Relaxed structures: Os3Ti on amorphous HfO2

The learned potential PET-MAD made the oxide and the electrode by melting and quenching. DFT then relaxed the atoms toward forces of 0.1 eV/Å.

A periodic stack of oxide and electrode (Hf42O84Os61Ti20), relaxed in r2SCAN:
207
Lattice="10.5 0 0 0 10.5 0 0 0 26.4168" pbc="T T T"
Hf 5.999 4.185 0.12
Hf 3.951 10.15 0.101
Hf 2.258 4.801 0.211
O 7.855 5.395 0.279
Hf 6.976 7.17 0.316
Hf 1.008 1.381 0.366
O 9.677 2.349 0.703
Hf 0.116 8.623 0.734
Hf 7.781 1.418 0.794
O 5.866 2.34 1.035
O 1.724 9.939 1.134
O 0.198 4.891 1.26
O 9.483 10.263 1.422
O 1.598 7.33 1.526
O 2.889 4.33 1.996
O 4.278 9.406 1.955
O 6.896 10.417 1.965
O 6.065 4.805 2.2
O 1.103 2.004 2.311
O 7.137 7.511 2.33
O 7.903 2.714 2.406
O 9.749 7.717 2.379
Hf 9.82 3.251 2.662
Hf 8.377 9.159 2.846
Hf 2.542 8.835 2.907
O 4.201 1.485 2.973
Hf 0.437 6.142 2.962
Hf 5.86 2.94 3.09
Hf 2.683 2.867 3.327
O 9.011 5.173 3.254
Hf 5.426 10.345 3.473
Hf 7.141 5.874 3.68
O 0.946 4.243 3.755
O 1.831 7.308 4.014
O 1.498 9.902 4.199
O 9.494 2.144 4.344
O 4.306 3.67 4.297
O 6.97 9.332 4.325
O 6.493 1.452 4.364
O 4.164 9.005 4.467
O 9.596 9.321 4.573
O 6.851 4.112 4.726
O 5.287 6.285 5.039
O 1.701 2.201 5.092
Hf 0.211 0.749 5.155
O 7.92 6.966 5.296
O 0.182 6.175 5.423
Hf 0.865 8.181 5.633
Hf 7.768 2.429 5.752
Hf 0.945 4.048 5.811
Hf 4.933 4.49 6.048
O 8.617 0.532 6.125
Hf 4.586 7.799 6.122
Hf 7.982 9.07 6.069
O 9.307 3.958 6.187
O 2.842 4.647 6.195
O 5.812 2.715 6.591
O 2.607 7.904 6.571
Hf 8.976 5.919 6.7
O 6.055 8.946 6.825
O 0.837 10.207 6.795
O 9.605 8.112 6.955
Os 10.229 2.959 7.977
Ti 1.617 1.107 8.145
Os 8.275 0.881 8.187
Os 2.546 4.623 8.2
Ti 5.956 2.088 8.338
Ti 10.376 9.361 8.417
Os 2.051 7.437 8.51
Os 7.005 5.498 8.712
Os 4.632 5.961 8.683
Ti 6.387 9.529 8.688
Os 8.729 7.45 8.954
Os 8.042 3.426 9.137
Os 0.394 5.655 9.07
Os 3.772 2.999 9.564
Os 4.41 0.331 9.701
Os 10.339 1.072 9.906
Os 4.276 8.197 9.9
Os 1.973 9.556 9.867
Os 1.149 3.297 10.033
Os 8.434 9.637 10.442
Os 6.774 7.536 10.591
Os 7.186 1.414 10.669
Os 2.807 6.175 10.725
Ti 0.195 7.573 10.694
Ti 5.507 4.601 10.926
Os 8.627 5.788 10.945
Os 2.4 1.254 11.042
Os 9.203 3.255 11.286
Ti 5.631 9.69 11.689
Os 2.953 3.823 11.843
Os 4.905 1.913 11.862
Os 0.619 5.133 11.902
Os 0.528 9.879 12.142
Ti 2.632 8.502 12.225
Os 4.74 7.219 12.329
Os 8.56 8.163 12.426
Os 9.064 0.901 12.47
Os 7.092 3.137 12.724
Ti 0.785 2.586 12.77
Os 6.943 6.016 12.909
Os 2.765 5.874 13.33
Os 6.73 0.583 13.396
Os 2.938 0.696 13.379
Os 9.124 4.806 13.45
Os 4.877 4.401 13.483
Os 0.229 7.299 13.487
Os 6.64 8.487 14.146
Os 2.666 3.255 14.447
Os 0.476 0.817 14.53
Ti 4.234 9.173 14.524
Ti 9.291 9.522 14.525
Os 5.107 2.115 14.62
Ti 8.809 2.408 14.658
Os 1.681 9.062 14.68
Os 0.795 5.008 14.807
Os 5.065 6.517 15.005
Os 6.828 4.303 15.11
Ti 8.22 6.765 15.162
Os 6.833 0.144 15.847
Os 2.599 6.781 15.788
Os 2.932 1.075 15.949
Os 0.725 2.728 16.185
Os 0.068 7.263 16.208
Os 9.193 4.698 16.349
Ti 4.177 4.247 16.452
Os 9.13 0.838 16.602
Os 5.863 8.366 16.715
Os 8.373 8.793 16.789
Os 7.207 2.68 16.941
Os 3.228 9.121 16.989
Ti 0.833 10.036 16.97
Os 4.902 0.557 17.264
Os 1.32 5.049 17.443
Ti 6.549 5.535 17.378
Os 4.183 6.569 17.704
Ti 9.556 2.93 18.041
Ti 2.419 2.481 18.073
Os 5.143 2.755 18.317
Ti 9.285 6.308 18.25
Ti 1.687 7.586 18.518
Os 10.034 8.907 18.623
O 7.383 5.986 18.995
Hf 6.544 7.813 19.444
O 4.453 7.306 19.623
O 2.213 1.638 19.831
O 9.344 3.274 19.918
Hf 7.337 3.126 20.148
O 9.691 5.838 20.061
O 4.865 2.592 20.434
Hf 0.614 4.523 20.371
O 1.709 8.085 20.398
O 8.326 8.288 20.4
Hf 1.71 10.2 20.393
O 7.257 1.218 20.463
O 10.146 9.853 20.519
O 6.123 9.399 20.807
O 3.655 9.886 21.011
O 2.821 4.713 21.068
Hf 10.165 7.488 21.13
Hf 5.254 0.714 21.227
O 6.162 6.882 21.301
Hf 2.996 2.808 21.466
Hf 8.162 10.094 21.483
Hf 4.356 8.001 21.56
O 0.896 2.935 21.694
O 0.801 5.877 21.965
O 7.24 3.839 22.101
O 1.442 0.245 22.354
O 8.699 6.526 22.469
O 9.06 1.164 22.567
O 4.034 1.542 22.68
Hf 6.866 5.811 22.723
O 6.541 0.711 22.835
O 2.742 7.751 22.921
O 0.016 8.414 22.879
Hf 2.502 5.569 22.988
O 4.583 6.046 23.096
Hf 0.24 1.818 23.233
O 5.154 8.69 23.337
O 8.059 9.132 23.258
O 2.736 3.555 23.468
Hf 7.6 2.331 23.874
Hf 1.541 9.254 23.851
O 9.494 3.132 24.147
Hf 9.196 7.497 24.251
O 5.811 3.296 24.373
Hf 6.517 9.777 24.398
O 7.062 6.837 24.473
Hf 4.042 2.389 24.644
O 0.734 0.571 24.839
Hf 4.361 7.306 24.761
O 10.019 5.803 24.898
O 2.666 6.077 25.034
O 5.046 0.61 25.11
O 7.745 0.726 25.245
O 0.446 8.331 25.247
O 3.083 8.929 25.253
O 7.702 3.157 25.84
O 1.161 3.325 25.878
O 3.975 3.865 26.045
Hf 9.515 4.262 25.951
O 5.632 8.722 25.979
O 2.97 1.394 26.23
O 5.231 6.159 26.241
O 8.6 8.22 26.177

A periodic stack of oxide and electrode (Hf42O84Os61Ti20), relaxed in r2SCAN:
207
Lattice="10.5 0 0 0 10.5 0 0 0 26.3975" pbc="T T T"
O 7.153 0.258 0.067
O 9.907 10.374 0.101
O 6.557 4.265 0.186
Hf 3.194 1.627 0.479
Hf 6.833 2.254 0.547
O 4.309 8.1 0.648
O 9.562 4.974 0.84
Hf 5.492 9.707 0.784
O 1.739 7.824 0.95
Hf 10.38 3.058 1.203
O 3.516 5.819 1.242
Hf 5.613 6.198 1.298
O 6.976 8.283 1.31
O 5.112 1.278 1.358
O 9.675 8.08 1.351
O 1.383 1.566 1.642
Hf 0.496 6.32 1.552
Hf 10.457 10.168 2.006
O 9.511 1.527 2.238
O 1.053 4.386 2.332
O 7.335 5.879 2.431
O 5.255 4.468 2.454
Hf 3.087 8.147 2.479
O 7.048 2.182 2.679
O 1.859 9.834 2.675
O 4.791 9.784 2.742
O 3.402 2.479 2.762
Hf 3.244 4.582 2.812
Hf 8.255 7.658 2.834
O 4.965 7.216 2.985
O 8.741 9.721 3.101
O 2.077 6.479 3.326
O 9.83 6.364 3.356
Hf 5.17 1.422 3.482
Hf 6.981 4.207 3.591
Hf 1.912 1.348 3.777
Hf 8.492 1.12 4.001
O 8.879 3.47 4.007
O 0.096 0.363 4.316
O 1.103 2.942 4.498
Hf 10.471 4.673 4.462
O 3.268 8.472 4.509
Hf 5.296 8.652 4.471
O 6.559 0.166 4.558
O 7.219 7.864 4.588
O 3.646 0.809 4.733
O 5.693 2.982 4.721
O 3.741 4.996 4.697
O 6.736 5.282 5.223
Hf 2.702 6.719 5.465
O 4.832 7.04 5.847
O 1.362 5.126 5.87
O 1.108 7.863 5.903
O 9.291 5.465 6.041
Hf 0.302 9.577 5.971
O 8.447 1.296 6.054
Hf 5.053 4.452 6.147
Hf 7.782 6.771 6.274
O 8.837 9.062 6.255
O 5.021 9.538 6.428
O 3.577 2.866 6.454
O 1.769 0.374 6.661
Hf 3.816 0.857 6.829
Hf 7 10.286 6.776
Ti 2.15 3.924 7.157
O 5.742 1.381 7.275
Ti 5.004 7.799 7.585
Ti 9.443 4.676 7.826
Ti 9.061 1.643 7.855
Os 9.325 9.612 8.287
Ti 1.278 0.655 8.512
Os 3.704 5.466 8.463
Os 6.711 5.495 8.573
Os 7.176 8.163 8.752
Os 0.354 3.024 9.093
Os 0.599 8.117 9.077
Ti 5.75 1.646 9.166
Os 1.174 5.699 9.208
Os 7.745 3.335 9.318
Os 8.97 6.317 9.514
Os 3.052 3.02 9.622
Os 3.079 7.88 9.585
Os 3.35 0.342 9.783
Os 5.21 9.254 9.927
Os 7.458 0.146 9.978
Os 5.258 4.148 10.158
Os 5.429 6.703 10.347
Ti 9.815 0.937 10.571
Os 9.373 8.756 10.792
Os 3.061 5.648 10.968
Os 1.471 9.524 11.139
Os 9.016 3.687 11.321
Os 1.864 1.652 11.405
Os 1.126 4.053 11.448
Ti 0.733 6.959 11.534
Os 4.486 2.151 11.648
Os 7.032 8.343 11.564
Ti 7.701 5.811 11.849
Os 5.668 10.494 12.119
Ti 3.806 8.145 12.159
Os 7.932 1.493 12.319
Os 6.402 3.563 12.525
Os 4.825 5.543 12.757
Os 3.206 0.071 12.891
Os 10.04 10.194 12.916
Os 10.457 2.321 12.988
Os 10.123 5.195 13.199
Os 9.395 7.689 13.329
Os 2.188 5.688 13.448
Ti 3.048 2.758 13.728
Os 1.456 8.505 13.706
Os 7.651 9.658 13.725
Os 6.401 7.287 13.878
Ti 6.096 1.602 14.285
Ti 8.318 3.599 14.316
Os 5.183 9.545 14.533
Os 1.144 0.649 14.711
Os 3.924 7.193 14.677
Os 8.958 1.174 14.836
Os 5.829 4.484 14.907
Os 8.219 5.974 14.885
Ti 0.621 3.744 15.019
Os 0.413 6.623 15.314
Os 3.542 0.726 15.405
Os 9.892 9.183 15.386
Ti 3.16 4.942 15.672
Os 7.218 8.842 16.067
Os 2.014 8.96 16.228
Os 4.584 2.78 16.338
Os 7.245 2.292 16.506
Ti 5.857 6.435 16.699
Os 1.998 2.586 16.838
Os 5.756 0.317 16.925
Os 9.803 2.688 16.947
Os 4.48 8.561 16.898
Os 8.837 7.205 16.999
Os 8.553 0.154 17.201
Os 0.547 0.319 17.219
Os 8.317 4.667 17.158
Os 0.543 4.964 17.314
Os 2.688 6.687 17.268
Os 5.964 4.247 17.834
Ti 3.187 0.215 17.916
Ti 0.36 7.931 18.059
Ti 3.145 4.275 18.442
Ti 6.237 8.997 18.655
Hf 1.092 1.915 19.496
O 5.103 4.412 19.546
Hf 8.702 6.12 19.551
O 2.765 0.717 19.716
O 10.468 7.237 19.821
O 7.357 7.686 19.884
O 2.251 3.61 20.075
O 10.09 4.742 20.347
O 5.515 9.52 20.341
Hf 1.274 5.831 20.672
O 10.1 1.957 20.836
O 4.787 2.22 21.091
O 3.185 6.053 21.129
Hf 4.151 0.302 21.192
Hf 6.173 3.772 21.185
O 7.764 5.064 21.163
O 9.076 9.444 21.525
Hf 7.04 8.643 21.592
O 7.73 2.585 21.847
Hf 3.109 3.251 22.039
Hf 9.43 3.841 22.036
O 3.005 9.252 21.98
Hf 8.857 0.863 22.174
O 6.924 0.062 22.326
O 2.561 1.387 22.289
O 1.187 4.314 22.318
O 1.042 7.178 22.279
Hf 3.295 7.368 22.595
O 5.409 7.607 22.625
O 4.914 4.227 22.66
O 8.095 7.54 22.953
Hf 10.126 8.405 22.984
O 4.653 0.276 23.232
O 9.891 2.245 23.356
O 0.581 10.181 23.479
Hf 2.789 10.349 23.909
O 9.696 4.779 23.958
O 2.821 5.92 24.046
O 3.006 3.371 24.06
O 6.899 4.905 24.09
O 8.54 0.21 24.212
Hf 6.563 6.897 24.19
Hf 6.35 0.314 24.31
Hf 1.299 4.491 24.422
O 2.911 8.427 24.476
Hf 4.973 4.045 24.783
Hf 10.402 1.087 24.912
O 9.866 8.133 24.879
O 6.057 2.251 24.955
O 6.506 8.857 25.04
O 1.903 0.849 25.412
O 4.995 6.11 25.479
Hf 8.382 4.759 25.565
O 4.281 0.113 25.753
O 0.68 2.985 25.756
O 7.856 6.717 25.793
Hf 2.957 6.926 25.864
O 1.278 5.709 26.056
Hf 8.491 8.829 26.065
O 8.7 2.697 26.275
O 3.855 3.335 26.392

A periodic stack of oxide and electrode (Hf42O84Os61Ti20), relaxed in r2SCAN:
207
Lattice="10.5 0 0 0 10.5 0 0 0 26.0334" pbc="T T T"
O 0.714 9.344 0.126
O 9.427 0.889 0.35
O 7.371 9.461 0.363
Hf 4.479 5.783 0.463
O 2.94 7.521 0.48
O 9.316 7.69 0.476
Hf 1.165 0.803 0.565
Hf 7.815 4.001 0.574
O 5.402 1.456 0.995
Hf 0.847 7.355 0.954
Hf 3.737 2.793 1.123
O 9.789 3.465 1.427
O 5.421 7.378 1.438
Hf 7.494 7.629 1.424
O 7.694 5.691 1.453
O 1.771 2.806 1.624
O 0.869 5.447 1.715
Hf 4.099 9.023 1.696
O 2.463 10.166 1.826
O 7.364 2.689 1.998
O 4.457 4.569 2.084
Hf 9.13 1.699 2.358
O 0.34 0.654 2.505
O 0.467 7.928 2.92
O 5.124 10.069 3.014
Hf 6.049 1.505 3.075
O 4.168 2.268 3.071
O 7.839 0.389 3.159
Hf 0.753 3.996 3.241
O 8.235 8.114 3.184
O 3.216 8.398 3.602
Hf 1.208 9.736 3.583
O 2.416 5.303 3.761
O 9.592 2.763 3.998
Hf 4.021 4.056 4.103
O 2.077 3.034 4.49
O 6.48 3.019 4.512
O 10.181 5.141 4.498
O 7.777 5.724 4.517
Hf 9.683 7.061 4.464
Hf 7.662 9.521 4.689
Hf 2.967 6.862 4.809
O 2.462 0.138 4.862
O 4.741 5.843 4.917
O 10.039 9.839 4.866
O 6.022 0.541 5.033
O 5.962 8.409 5.055
Hf 4.375 9.75 5.077
Hf 8.364 3.938 5.23
O 1.085 7.405 5.493
O 8.401 7.846 5.759
O 4.207 3.065 5.88
Hf 6.63 6.626 5.901
Hf 2.494 1.869 6.089
O 3.545 8.205 6.326
Hf 5.898 2.087 6.435
O 0.447 1.908 6.501
O 7.949 2.381 6.623
O 7.938 10.298 6.551
O 4.167 0.584 6.693
O 6.646 4.618 6.657
Hf 9.923 0.188 6.784
Ti 1.642 7.68 7.375
Os 4.554 7.381 7.915
Ti 0.234 2.968 8.122
Os 8.471 5.072 8.103
Ti 5.505 4.86 8.178
Os 7.528 9.497 8.31
Os 0.374 5.61 8.539
Os 2.979 3.272 8.582
Os 9.559 7.991 8.594
Os 3.4 0.358 8.684
Os 7.989 2.502 8.68
Os 0.961 9.597 8.74
Os 7.002 7.078 8.916
Os 3.095 5.789 8.988
Os 5.266 2.43 9.226
Os 5.143 9.266 9.491
Os 9.574 0.781 9.617
Os 1.51 1.571 9.966
Os 6.838 0.558 10.091
Os 6.932 4.506 10.211
Os 1.244 7.142 10.347
Os 9.515 3.701 10.416
Os 1.555 4.244 10.51
Os 9.147 6.319 10.465
Ti 5.361 6.644 10.723
Os 2.268 9.684 10.825
Ti 4.205 3.91 10.996
Ti 7.59 8.59 11.025
Os 10.109 8.927 11.035
Os 4.418 0.803 11.156
Os 3.086 6.127 11.817
Ti 8.553 1.656 11.921
Os 6.28 2.567 11.866
Os 4.383 8.671 11.948
Os 2.62 2.295 12.231
Os 0.575 0.372 12.418
Os 0.472 5.634 12.424
Ti 8.169 4.872 12.45
Os 0.211 3.088 12.624
Os 6.268 10.374 12.686
Os 5.537 4.997 12.942
Ti 1.585 8.043 12.907
Os 6.482 7.547 13.089
Os 8.872 9.768 13.193
Os 9.229 7.227 13.309
Ti 3.073 10.279 13.417
Ti 2.579 4.423 13.799
Ti 4.739 2.164 13.876
Os 3.987 6.853 14.122
Os 7.138 3.257 14.329
Os 9.704 1.482 14.445
Os 1.83 1.747 14.537
Ti 9.808 4.349 14.829
Os 7.415 5.905 14.77
Ti 5.252 9.049 14.842
Os 7.284 0.616 14.883
Os 0.999 6.534 14.902
Ti 10.405 9.024 15.239
Os 7.832 8.429 15.32
Os 4.979 4.778 15.479
Os 2.436 8.708 15.578
Os 3.657 0.467 15.897
Os 3.186 3.185 16.278
Os 5.795 2.129 16.385
Os 8.493 2.497 16.497
Os 3.214 6.505 16.539
Os 0.51 1.976 16.627
Os 9.252 6.274 16.594
Os 1.167 4.593 16.712
Os 5.859 7.056 16.748
Os 9.024 10.465 16.8
Os 7.115 4.564 16.903
Os 6.204 10.055 16.979
Os 0.949 7.543 17.343
Os 1.685 10.364 17.425
Ti 8.07 8.321 17.897
Ti 4.126 8.549 17.954
Ti 9.515 4.232 18.102
Os 4.269 0.917 18.277
Ti 4.755 3.558 18.279
Ti 7.421 1.334 18.368
O 3.794 5.174 19.117
Hf 1.827 5.229 19.243
O 0.775 0.481 19.275
O 0.58 6.908 19.361
O 3.795 2.458 19.658
O 8.804 8.381 19.684
Hf 5.426 6.102 19.819
O 4.457 8.008 19.839
Hf 0.327 9.084 19.814
O 1.279 3.32 20.024
O 7.61 2.057 20.094
O 9.464 4.559 20.147
O 5.842 3.925 20.193
Hf 2.14 1.46 20.344
Hf 5.513 1.815 20.692
O 7.273 5.994 20.705
Hf 9.289 6.635 20.686
O 2.085 9.646 21.099
O 6.157 10.333 21.139
Hf 4.198 9.501 21.171
Hf 7.669 3.901 21.254
O 1.87 5.391 21.344
O 0.169 7.847 21.518
O 9.819 10.166 21.494
O 3.85 1.022 21.79
O 4.648 6.101 21.786
Hf 0.485 3.862 21.911
Hf 7.915 9.911 22.03
O 7.624 8.015 22.233
O 1.509 2.05 22.262
O 6.586 2.426 22.322
O 9.26 2.877 22.522
O 9.501 5.576 22.469
O 4.892 8.633 22.934
Hf 0.775 9.247 22.859
O 6.813 4.823 23.004
Hf 2.938 5.583 23.008
Hf 6.203 6.801 23.054
O 3.911 3.617 23.362
O 2.174 7.487 23.416
Hf 3.004 1.669 23.666
O 1.359 4.436 23.659
O 2.549 10.095 23.789
Hf 5.822 3.32 23.948
O 9.828 8.228 23.936
O 7.815 0.038 23.974
O 10.364 0.223 24.041
O 5.016 1.384 24.192
Hf 9.32 1.965 24.322
Hf 9.289 6.282 24.328
O 4.508 6.503 24.454
Hf 3.571 8.468 24.478
O 7.391 6.822 24.725
O 7.392 2.343 25.132
O 9.233 4.299 25.1
O 0.63 2.371 25.157
O 0.562 6.194 25.359
Hf 9.244 9.492 25.426
Hf 6.211 0.457 25.504
O 2.92 1.518 25.728
O 5.808 4.34 25.796
O 4.684 9.569 25.828
Hf 0.85 4.239 25.99
O 2.972 4.484 25.982

A periodic stack of oxide and electrode (Hf42O84Os61Ti20), relaxed in r2SCAN:
207
Lattice="10.5 0 0 0 10.5 0 0 0 26.3419" pbc="T T T"
Hf 0.74 1.976 0.076
Hf 8.582 9.757 0.152
Hf 3.504 4.295 0.252
Hf 5.78 7 0.544
O 10.099 8.426 0.576
O 2.133 0.662 0.72
O 1.912 5.704 1.05
O 7.119 8.637 1.094
O 4.649 0.259 1.162
O 7.229 0.786 1.202
O 4.845 2.96 1.228
O 7.319 5.79 1.212
O 2.132 8.374 1.203
O 10.111 2.812 1.521
O 9.788 5.405 1.501
O 2.158 3.071 1.657
O 9.675 0.053 1.833
O 4.374 5.437 1.803
O 4.753 8.051 1.903
Hf 3.315 1.279 2.417
Hf 0.823 4.432 2.428
Hf 8.614 1.725 2.509
Hf 3.094 7.003 2.529
Hf 0.356 8.995 2.499
Hf 6.066 9.717 2.555
O 7.457 3.466 2.77
Hf 5.55 4.052 2.97
Hf 8.317 5.752 3.146
O 1.806 0.084 3.178
O 9.225 7.594 3.226
O 6.246 5.898 3.419
O 4 2.839 3.644
O 1.406 7.596 3.643
O 4.579 0.169 3.678
O 7.56 0.355 3.702
O 2.281 5.177 3.748
O 9.933 4.579 4.006
O 9.662 1.798 4.196
O 6.12 8.646 4.291
O 3.808 7.332 4.384
O 10.214 9.647 4.564
O 1.669 2.369 4.94
Hf 1.339 0.358 5.12
O 5.582 4.125 5.137
O 7.865 6.424 5.186
Hf 5.605 6.552 5.274
Hf 9.169 7.938 5.262
Hf 3.295 3.672 5.376
Hf 2.082 6.527 5.413
Hf 8.432 0.677 5.519
Hf 4.959 9.833 5.539
Hf 10.334 3.251 5.63
O 2.984 10.163 5.918
O 6.327 0.815 6.029
O 8.244 2.754 6.077
O 1.416 4.629 6.064
O 3.808 5.575 6.062
O 0.252 7.212 6.189
O 8.236 9.321 6.402
O 10.432 1.088 6.476
Hf 6.197 2.778 6.625
O 5.193 8.077 6.587
O 4.101 2.379 6.671
Os 8.851 3.359 8.079
Os 0.948 4.442 8.123
Os 0.15 7.341 8.246
Os 4.958 6.981 8.273
Ti 3.813 1.358 8.38
Ti 0.109 1.533 8.375
Ti 8.164 9.342 8.356
Os 2.471 7.231 8.859
Os 6.262 2.733 9.295
Os 8.296 1.159 9.396
Ti 6.743 5.367 9.363
Os 3.836 9.25 9.444
Os 3.919 4.913 9.645
Os 9.622 5.228 9.577
Os 0.013 9.415 9.688
Os 5.929 0.125 9.839
Os 6.41 8.079 9.821
Os 1.762 3.086 9.91
Os 1.972 0.503 10.135
Os 8.777 7.404 10.152
Ti 1.352 5.921 10.52
Os 4.133 2.279 10.609
Os 8.297 3.471 10.706
Os 10.199 1.743 11.103
Ti 4.371 6.953 11.099
Os 2.203 8.561 11.337
Ti 8.469 9.867 11.273
Os 5.869 4.159 11.476
Os 3.983 10.427 11.769
Os 6.579 1.48 11.951
Os 0.33 3.987 11.976
Ti 3.141 4.44 11.978
Os 10.283 8.096 12.039
Os 6.217 9.036 12.214
Os 6.836 6.567 12.317
Os 2.081 1.933 12.389
Os 9.242 5.862 12.431
Os 0.456 10.474 12.678
Os 1.848 6.563 13.005
Ti 8.274 3.21 13.228
Ti 4.461 2.344 13.359
Os 3.736 8.39 13.441
Ti 8.601 0.467 13.762
Os 5.986 4.657 13.935
Os 8.347 8.515 13.879
Os 5.404 10.483 14.057
Ti 2.662 0.137 14.393
Os 3.848 5.842 14.353
Ti 2.128 3.784 14.463
Os 10.094 4.25 14.471
Os 10.357 7.003 14.54
Os 6.529 2.062 14.736
Os 7.97 5.956 14.741
Os 6.017 7.921 14.685
Os 0.509 1.75 14.885
Os 0.207 9.44 15.014
Os 2.241 7.864 15.4
Os 4.585 3.623 15.866
Os 8.742 1.773 16.029
Os 7.126 10.09 16.021
Os 7.336 3.948 16.213
Os 4.473 9.49 16.293
Os 2.881 1.705 16.427
Ti 5.572 6.083 16.501
Os 8.185 7.786 16.581
Os 1.079 3.874 16.732
Os 9.586 5.375 16.741
Os 2.891 5.603 16.704
Os 1.901 9.889 16.947
Ti 5.515 1.378 17.216
Os 9.559 9.894 17.165
Ti 0.42 7.329 17.511
Os 0.52 1.535 17.566
Os 3.329 7.83 17.758
Ti 6.252 8.672 18.109
Os 7.726 0.96 18.294
Ti 9.152 3.207 18.283
Ti 3.647 3.728 18.334
Ti 7.807 5.923 18.323
Os 6.125 3.642 18.393
Os 4.92 6.165 18.78
Hf 0.919 9.584 19.414
O 0.387 7.557 19.485
O 1.013 1.285 19.716
O 6.379 8.86 20.139
O 4.064 0.62 20.203
O 9.386 3.217 20.188
O 2.968 3.588 20.162
O 8.284 5.808 20.234
O 7.749 1.043 20.415
O 6.503 3.563 20.553
O 9.717 9.905 20.556
Hf 5.792 1.712 20.78
Hf 2.564 1.82 20.997
Hf 6.555 6.893 20.963
O 2.321 9.159 20.97
Hf 9.868 1.399 21.115
Hf 4.358 9.211 21.08
Hf 3.378 5.364 21.176
O 4.461 7.132 21.234
Hf 10.367 6.858 21.269
Hf 7.862 9.708 21.49
Hf 8.182 4.132 21.612
O 1.466 5.636 21.707
O 8.524 7.765 21.714
O 5.999 0.058 22.093
O 1.153 0.728 22.136
O 4.246 2.01 22.264
O 6.948 5.655 22.54
O 9.639 2.874 22.638
O 1.976 3.088 22.714
O 9.546 5.48 22.685
O 0.347 8.095 22.722
O 8.746 0.498 22.783
O 4.345 4.822 22.76
O 6.475 8.199 22.784
O 3.855 9.368 23.026
Hf 1.77 9.469 23.023
O 7.101 3.163 23.184
Hf 0.689 4.403 23.534
Hf 8.263 7.055 23.735
Hf 3.272 2.05 24.021
Hf 5.802 4.621 24.041
Hf 5.861 9.602 24.091
Hf 8.551 2.018 24.245
O 2.112 0.428 24.535
O 1.62 5.64 24.712
O 7.956 8.729 24.793
O 7.075 0.62 24.926
O 1.954 8.449 24.944
O 4.548 0.598 24.993
O 4.7 3.13 25.034
O 7.165 5.895 25.015
O 9.963 3.533 25.103
O 9.624 6.389 25.215
O 2.123 3.106 25.404
O 9.717 0.879 25.586
O 4.717 5.629 25.641
O 4.971 8.527 25.566
O 7.408 3.156 25.837
Hf 0.968 7.052 26.003
Hf 3.162 9.73 26.017
Hf 8.605 4.89 26.233
Hf 5.861 1.676 26.265
